Relaxed point defects in AgZnSeBr (Pca21)

Each is one defect in a periodic cell, named by the atoms that it adds and removes. Nearby atoms may have rearranged, and its site needn't be the most stable one. Unless it was free, the lattice is the bulk crystal's, which may come from another functional.

Zn in place of one Se atom (Ag12Br12Se11Zn13, charge -3, atomic moments summing to 0.6 μB), loosely relaxed in r2SCAN+rVV10:
48
Lattice="-7.1724 0 6.713 0 -8.4705 6.713 7.1724 8.4705 6.713" pbc="T T T"
Zn 0.873 1.361 1.973
Zn -0.806 0.142 3.257
Se -0.691 -0.881 5.543
Se 2.894 0.987 5.516
Br 3.014 5.346 5.809
Ag 0.253 -3.228 5.941
Br -0.685 -5.734 6.039
Br -0.785 2.94 6.19
Ag 4.369 2.985 6.335
Zn -2.87 -0.637 6.515
Zn -6.38 0.173 6.478
Zn 0.676 0.877 6.481
Ag -6.112 -1.19 8.655
Se -2.839 -0.71 8.945
Se 0.855 0.751 8.923
Se 4.408 7.524 8.884
Br 0.846 5.29 9.124
Br -3.426 -5.358 9.164
Br 0.223 -3.196 9.22
Br 4.021 2.957 9.198
Br -6.754 -3.575 9.646
Ag 2.893 -3.295 9.565
Zn -4.106 1.38 9.702
Zn -0.616 -0.936 9.813
Br -2.335 3.294 9.817
Ag -4.104 -2.749 9.886
Zn 3.062 0.633 9.863
Ag -0.726 -5.775 10.076
Ag 3.578 5.488 10.195
Ag 0.33 2.872 10.268
Se -4.294 -7.487 12.178
Se -0.777 -0.942 12.239
Se -0.647 6.949 12.221
Se 2.955 0.756 12.274
Br -4.068 -3.195 12.675
Br 2.998 5.601 12.787
Br -0.083 3.073 12.934
Ag 0.239 -3.088 13.144
Ag 3.754 3.065 13.105
Zn 4.382 -1.011 13.158
Zn -3.028 -0.83 13.197
Zn 0.689 0.706 13.2
Ag -4.551 -5.546 14.317
Se -2.848 -1.161 15.6
Se 0.704 0.573 15.612
Zn 2.946 0.727 16.513
Zn -0.604 -1.219 16.583
Ag -0.597 2.388 16.788

Zn in place of one Ag atom (Ag11Br12Se12Zn13, charge +1), loosely relaxed in r2SCAN+rVV10:
48
Lattice="-7.1724 0 6.713 0 -8.4705 6.713 7.1724 8.4705 6.713" pbc="T T T"
Se 0.717 0.885 2.274
Zn -0.669 -0.829 3.218
Se -0.714 -0.803 5.634
Se -4.275 0.9 5.635
Se 2.959 0.88 5.633
Br -0.363 -5.377 5.991
Br -0.312 3.261 6.002
Br 2.927 5.421 6.062
Ag 0.533 -2.824 6.552
Zn -2.923 -0.835 6.602
Zn 0.781 0.764 6.628
Ag 4.151 2.894 6.646
Se -2.855 -0.91 9.022
Se 4.281 -0.903 9.014
Se 0.699 0.89 9.021
Se 4.281 7.568 8.991
Br 0.382 5.428 9.092
Br 0.38 -3.116 9.305
Br 3.953 3.122 9.344
Br -3.204 -5.355 9.361
Br -6.82 -3.086 9.38
Br -3.206 3.111 9.358
Ag -0.586 -5.634 9.945
Zn -0.622 -0.912 9.935
Zn -4.235 0.832 9.925
Zn 2.936 0.863 9.925
Ag -0.587 2.883 9.941
Ag -4.194 -2.857 9.988
Ag 2.987 -2.874 9.978
Ag 3.001 5.61 10.02
Se 2.89 0.929 12.337
Se -0.608 -1.033 12.416
Br -3.977 -3.1 12.728
Br -0.396 3.068 12.66
Br 3.198 5.386 12.714
Zn -6.499 -7.626 13.283
Ag -3 -5.602 13.336
Zn 0.518 -2.947 13.322
Zn -2.909 -0.899 13.316
Zn 4.28 -0.752 13.309
Zn 0.692 0.855 13.299
Ag 4.181 2.884 13.349
Ag 0.579 5.583 13.385
Se 0.716 0.912 15.703
Zn 2.945 0.859 16.645
Zn -0.689 -0.764 16.661
Ag -0.588 2.855 16.702
Se -0.693 -0.936 19.058

Br in place of one Se atom (Ag24Br25Se23Zn24, charge +1), relaxed in r2SCAN+rVV10:
96
Lattice="-7.1724 -8.4705 -6.713 -7.1724 8.4705 -6.713 14.3447 0 -6.713" pbc="T T T"
Br 0.714 0.833 -17.864
Zn -4.284 0.841 -16.896
Ag 3.028 -2.887 -16.813
Zn -0.796 -1.052 -16.834
Zn 3.163 0.871 -16.814
Se -7.886 -0.901 -14.506
Se -0.712 -0.907 -14.464
Se -4.302 0.885 -14.49
Se 2.873 0.895 -14.461
Br -3.967 -3.113 -14.144
Br 3.21 -3.11 -14.123
Br -0.358 3.089 -14.146
Br 3.2 5.356 -14.137
Zn -10.1 -0.874 -13.583
Zn -6.529 0.843 -13.559
Ag 4.131 -5.633 -13.524
Ag -6.599 -2.858 -13.494
Ag 0.588 -2.869 -13.466
Zn -2.957 -0.864 -13.541
Zn 4.247 -0.867 -13.537
Zn 0.646 0.848 -13.537
Ag -3.008 2.848 -13.505
Ag 4.19 2.858 -13.486
Ag 0.568 5.632 -13.488
Se 0.695 -7.587 -11.153
Se -10.063 -0.93 -11.155
Se 7.876 0.89 -11.151
Se 4.255 7.58 -11.163
Se -2.884 -0.905 -11.134
Se 4.287 -0.909 -11.133
Se -6.478 0.881 -11.145
Se 0.708 0.881 -11.139
Br -3.224 -5.372 -10.793
Br 3.936 -5.393 -10.81
Br -6.822 -3.124 -10.775
Br 0.358 -3.117 -10.772
Br 7.555 -3.118 -10.805
Br -10.433 3.11 -10.817
Br -3.226 3.097 -10.792
Br 3.952 3.107 -10.781
Br 0.35 5.348 -10.789
Br 7.569 5.366 -10.813
Ag -0.601 -5.636 -10.157
Ag -4.194 -2.859 -10.153
Zn -7.825 -0.865 -10.208
Zn -0.668 -0.854 -10.195
Zn 6.504 -0.836 -10.201
Zn -4.251 0.844 -10.21
Zn 2.929 0.841 -10.2
Zn 10.095 0.842 -10.221
Ag -7.768 2.845 -10.17
Ag 6.568 2.832 -10.151
Ag -4.195 5.607 -10.157
Zn -0.668 7.614 -10.213
Ag 6.498 -5.522 -10.094
Ag 2.971 -2.852 -10.137
Ag 10.156 -2.814 -10.118
Ag -0.608 2.825 -10.149
Ag 2.957 5.613 -10.138
Se -4.272 -7.57 -7.788
Se -7.901 -0.885 -7.796
Se -0.721 -0.897 -7.78
Se 6.444 -0.899 -7.79
Se -4.311 0.89 -7.793
Se 2.861 0.888 -7.785
Se 10.021 0.887 -7.805
Br -7.554 3.098 -7.453
Br -7.557 -5.357 -7.37
Br -0.355 -5.367 -7.439
Br -3.968 -3.103 -7.434
Br 3.213 -3.115 -7.431
Br -0.373 3.099 -7.433
Br 6.798 3.109 -7.443
Br -3.959 5.355 -7.433
Zn -6.543 -7.594 -7.101
Zn -2.941 -0.84 -6.851
Zn 11.371 -0.847 -6.868
Zn -6.524 0.845 -6.851
Zn 7.805 0.845 -6.854
Ag -2.969 -5.592 -6.846
Ag -6.571 -2.803 -6.797
Ag 0.588 -2.846 -6.795
Zn 4.225 -0.851 -6.845
Zn 0.642 0.845 -6.844
Ag -2.994 2.835 -6.805
Ag 4.172 2.838 -6.805
Ag -6.58 5.595 -6.838
Se -2.883 -0.898 -4.435
Se 4.286 -0.911 -4.428
Se 0.703 0.889 -4.418
Br 0.351 -3.116 -4.074
Br -3.207 3.095 -4.076
Zn -0.664 -0.859 -3.512
Zn 2.934 0.845 -3.516
Ag -0.592 2.838 -3.426
Se -0.741 -0.927 -1.075
